Relaxed structures: Fm-3m CaF2(110) on P4bm Ba2TiSi2O8(110)

3 cells of CaF2(110) on 1 of Ba2TiSi2O8(110), with [001] along [001]; the film is strained by +4.8% and −5.0% in the plane and −0.2% along its normal. The learned potential PET-MAD placed the film on the substrate, for up to three pairs of terminations. DFT then relaxed up to 6 Å on each side of the interface, with the rest of the substrate held and the rest of the film rigid, and the same atoms of each slab alone.

The interface (12 Ba, 30 Ca, 60 F, 48 O, 12 Si and 6 Ti atoms), relaxed in r2SCAN+rVV10:
168
Lattice="5.1564 0 0 0 12.0694 0 0 0 50.4" pbc="T T F"
O 1.214 6.59 6.81
Ti 2.772 6.101 7.214
O 2.907 4.425 7.711
O 2.868 1.659 8.105
Ba 0.213 9.157 8.103
Si 2.338 3.06 8.556
O 3.31 7.194 8.609
O 3.54 10.735 8.625
O 0.78 3.306 8.713
Ba 4.92 1.054 9.572
O 1.158 10.651 9.912
O 1.01 7.575 9.954
Si 2.758 10.568 10.008
O 3.107 3.345 10.052
Si 2.593 7.548 10.088
Ba 0.072 5.062 10.403
O 3.171 9.005 10.508
O 3.164 6.544 11.192
O 3.374 11.372 11.281
Si 2.618 3.03 11.603
O 1.032 2.993 11.661
Ba 0.12 9.406 12.142
O 3.32 1.706 12.22
O 3.302 4.273 12.416
O 1.063 0 13.045
Ti 2.764 0 13.045
O 1.063 6.035 13.045
Ti 2.764 6.035 13.045
O 3.326 7.75 13.828
O 3.326 10.354 13.828
Ba 5.144 3.017 13.972
O 1.052 9.052 14.544
Si 2.644 9.052 14.517
O 3.326 0.783 14.76
O 3.326 5.252 14.76
O 1.052 1.499 16.062
Si 2.644 1.472 16.062
O 3.251 3.017 16.062
O 1.052 4.535 16.062
Si 2.644 4.563 16.062
Ba 5.144 6.962 16.062
O 3.251 9.052 16.062
Ba 5.144 11.142 16.062
O 3.326 0.783 17.365
O 3.326 5.252 17.365
O 1.052 9.052 17.581
Si 2.644 9.052 17.608
Ba 5.144 3.017 18.153
O 3.326 7.75 18.297
O 3.326 10.354 18.297
O 1.063 0 19.08
Ti 2.764 0 19.08
O 1.063 6.035 19.08
Ti 2.764 6.035 19.08
O 3.251 1.793 19.708
O 3.31 4.357 20.009
Ba 0.023 9.104 19.976
Si 2.591 3.006 20.56
O 0.998 3.094 20.557
O 3.38 6.865 20.77
O 3.276 11.458 20.854
Ba 0.04 0.97 21.887
O 1.066 7.636 21.939
O 3.275 9.168 21.928
Si 2.651 7.638 21.983
O 3.071 2.616 22.102
Ba 5.082 5.148 22.143
O 1.103 10.659 22.248
Si 2.698 10.705 22.185
O 2.448 4.661 23.416
O 3.32 7.124 23.387
O 3.43 11.244 23.521
Si 2.423 3.022 23.596
O 0.879 2.638 23.75
Ba 5.14 9.053 24.084
O 0.844 6.626 24.565
O 3.377 2.354 24.682
Ti 2.449 6.044 24.687
F 4.067 4.993 25.382
Ca 3.204 0.275 25.477
Ca 5.156 2.955 26.004
F 3.069 7.407 25.994
F 1.159 0.825 26.184
F 1.638 4.882 26.295
F 0.533 8.646 26.59
Ca 5.034 6.475 26.724
F 3.129 10.785 27.118
F 3.891 1.48 27.311
F 4.508 4.283 27.87
Ca 2.182 8.862 28.126
Ca 2.054 0.602 28.328
F 1.463 2.763 28.499
Ca 2.382 4.845 28.462
F 1.143 6.765 28.506
F 3.619 6.88 28.455
F 0.985 10.754 28.571
F 3.492 0.719 30.116
F 3.444 9.05 30.09
Ca 4.935 2.838 30.161
F 0.875 0.802 30.323
F 0.993 4.809 30.303
F 3.609 4.756 30.342
Ca 4.878 6.827 30.294
F 0.874 8.785 30.344
Ca 4.858 10.824 30.317
Ca 2.288 0.792 32.162
F 1.014 2.803 32.162
F 3.562 2.804 32.161
Ca 2.288 4.815 32.162
F 1.014 6.826 32.162
F 3.562 6.827 32.161
Ca 2.288 8.838 32.162
F 1.014 10.849 32.162
F 3.562 10.85 32.161
F 0.984 0.792 34.076
F 3.592 0.791 34.076
Ca 4.866 2.803 34.077
F 0.984 4.815 34.076
F 3.592 4.814 34.076
Ca 4.866 6.827 34.077
F 0.984 8.838 34.076
F 3.592 8.837 34.076
Ca 4.866 10.85 34.077
Ca 2.288 0.792 35.991
F 1.014 2.803 35.991
F 3.562 2.804 35.99
Ca 2.288 4.815 35.991
F 1.014 6.826 35.991
F 3.562 6.827 35.99
Ca 2.288 8.838 35.991
F 1.014 10.849 35.991
F 3.562 10.85 35.99
F 0.984 0.792 37.905
F 3.592 0.791 37.905
Ca 4.866 2.803 37.906
F 0.984 4.815 37.905
F 3.592 4.814 37.905
Ca 4.866 6.827 37.906
F 0.984 8.838 37.905
F 3.592 8.837 37.905
Ca 4.866 10.85 37.906
Ca 2.288 0.792 39.802
F 1.015 2.802 39.83
F 3.565 2.801 39.831
Ca 2.288 4.815 39.802
F 1.015 6.825 39.83
F 3.565 6.824 39.831
Ca 2.288 8.838 39.802
F 1.015 10.848 39.83
F 3.565 10.847 39.831
F 0.977 0.79 41.715
F 3.598 0.788 41.714
F 0.977 4.813 41.715
F 3.598 4.811 41.714
F 0.977 8.836 41.715
F 3.598 8.834 41.714
Ca 4.867 2.8 41.795
Ca 4.867 6.823 41.795
Ca 4.867 10.846 41.795
Ca 2.289 0.787 43.499
Ca 2.289 4.81 43.499
Ca 2.289 8.833 43.499
F 1.058 2.8 43.652
F 3.524 2.799 43.652
F 1.058 6.823 43.652
F 3.524 6.822 43.652
F 1.058 10.846 43.652
F 3.524 10.846 43.652

The strained slab of Fm-3m CaF2(110) alone (30 Ca and 60 F atoms), relaxed in r2SCAN+rVV10:
90
Lattice="5.1564 0 0 0 12.0694 0 0 0 30.24" pbc="T T F"
F 0.807 0.864 6.527
F 3.495 0.863 6.527
F 0.807 4.888 6.527
F 3.495 4.887 6.528
F 0.809 8.911 6.526
F 3.493 8.91 6.527
Ca 4.729 2.875 6.661
Ca 4.729 6.899 6.661
Ca 4.729 10.921 6.661
Ca 2.15 0.864 8.372
Ca 2.15 4.887 8.372
Ca 2.15 8.91 8.373
F 0.881 2.876 8.452
F 3.418 2.876 8.452
F 0.881 6.899 8.452
F 3.418 6.899 8.452
F 0.881 10.922 8.452
F 3.418 10.922 8.452
F 0.846 0.865 10.333
F 3.453 0.865 10.333
F 0.846 4.888 10.333
F 3.453 4.888 10.333
F 0.846 8.911 10.333
F 3.453 8.911 10.334
Ca 4.728 2.877 10.361
Ca 4.728 6.9 10.361
Ca 4.728 10.923 10.361
Ca 2.149 0.866 12.249
F 0.875 2.877 12.248
F 3.423 2.878 12.248
Ca 2.149 4.889 12.249
F 0.875 6.9 12.248
F 3.423 6.901 12.248
Ca 2.149 8.912 12.249
F 0.875 10.923 12.248
F 3.423 10.924 12.248
F 0.845 0.866 14.163
F 3.453 0.865 14.163
Ca 4.727 2.877 14.163
F 0.845 4.889 14.163
F 3.453 4.888 14.163
Ca 4.727 6.901 14.163
F 0.845 8.913 14.163
F 3.453 8.911 14.163
Ca 4.727 10.924 14.163
Ca 2.149 0.866 16.078
F 0.875 2.877 16.078
F 3.423 2.878 16.077
Ca 2.149 4.889 16.078
F 0.875 6.9 16.078
F 3.423 6.901 16.077
Ca 2.149 8.912 16.078
F 0.875 10.923 16.078
F 3.423 10.924 16.077
F 0.845 0.866 17.992
F 3.453 0.865 17.992
Ca 4.727 2.877 17.992
F 0.845 4.889 17.992
F 3.453 4.888 17.992
Ca 4.727 6.901 17.992
F 0.845 8.913 17.992
F 3.453 8.911 17.992
Ca 4.727 10.924 17.992
Ca 2.149 0.866 19.888
F 0.876 2.876 19.917
F 3.427 2.875 19.917
Ca 2.149 4.889 19.888
F 0.876 6.899 19.917
F 3.427 6.898 19.917
Ca 2.149 8.912 19.888
F 0.876 10.922 19.917
F 3.427 10.921 19.917
F 0.838 0.864 21.802
F 3.459 0.862 21.8
F 0.838 4.887 21.802
F 3.459 4.885 21.8
F 0.838 8.91 21.802
F 3.459 8.908 21.8
Ca 4.728 2.874 21.882
Ca 4.728 6.897 21.882
Ca 4.728 10.92 21.882
Ca 2.15 0.861 23.585
Ca 2.15 4.884 23.585
Ca 2.15 8.907 23.585
F 0.919 2.874 23.738
F 3.385 2.873 23.739
F 0.919 6.897 23.738
F 3.385 6.896 23.739
F 0.919 10.92 23.738
F 3.385 10.92 23.739
